Relaxed surfaces of GeSiP2O9 (P1)

Miller indices refer to the conventional cell with roughly a = 4.8 Å, b = 8.2 Å, c = 9.2 Å, alpha = 107.3°, beta = 90.0°, gamma = 90.0°. A slab's termination, or an adsorbate's site, needn't be the most stable one. Unless it was free, the lattice is the bulk crystal's, which may come from another functional.

A (010) slab (4 Ge, 36 O, 8 P and 4 Si atoms), relaxed in r2SCAN with the first 26 atoms held:
52
Lattice="4.8301 0 0 0.0006 9.1042 0 0 0 30.1322" pbc="T T F"
O 0.579 3.083 11.465
O 4.248 6.566 11.523
Si 2.729 6.715 12.028
P 2.449 0.62 12.222
O 3.905 1.046 12.343
O 2.42 8.199 12.596
O 3.37 3.542 12.996
Ge 0.045 2.434 13.129
O 1.537 1.308 13.224
O 2.423 5.796 13.323
O 1.005 3.854 13.878
P 2.445 4.338 13.903
O 4.351 1.844 14.813
O 2.983 4.47 15.319
P 0.059 1.975 16.229
O 1.502 2.455 16.258
O 0.055 0.516 16.807
O 0.967 5.004 16.908
Ge 2.46 3.878 17.003
O 3.967 2.774 17.134
O 0.05 7.216 17.533
O 3.43 5.264 17.79
P 0.054 5.692 17.909
Si 0.337 8.701 18.107
O 1.855 8.85 18.608
O 1.926 3.235 18.668
O 4.399 8.383 6.79
P 0.04 8.651 8.13
O 1.494 0.145 8.224
O 3.982 0.476 9.044
O 1.065 2.594 9.039
O 0.111 7.319 9.034
Ge 2.409 1.319 9.228
O 0.049 4.762 9.668
O 3.459 2.785 9.81
P 0.079 3.237 10.02
Si 0.328 6.276 10.215
O 1.888 0.677 10.811
O 1.842 6.333 10.753
O 0.623 5.641 19.318
O 4.256 9.045 19.393
Si 2.733 0.032 19.928
P 2.431 3.075 20.11
O 3.883 3.526 20.32
O 2.424 1.549 20.459
Ge 0.11 4.997 20.902
O 1.449 3.72 21.093
O 3.37 5.848 21.081
O 2.365 8.103 21.087
O 1.03 6.164 21.912
P 2.481 6.774 21.997
O 2.958 7.048 23.334
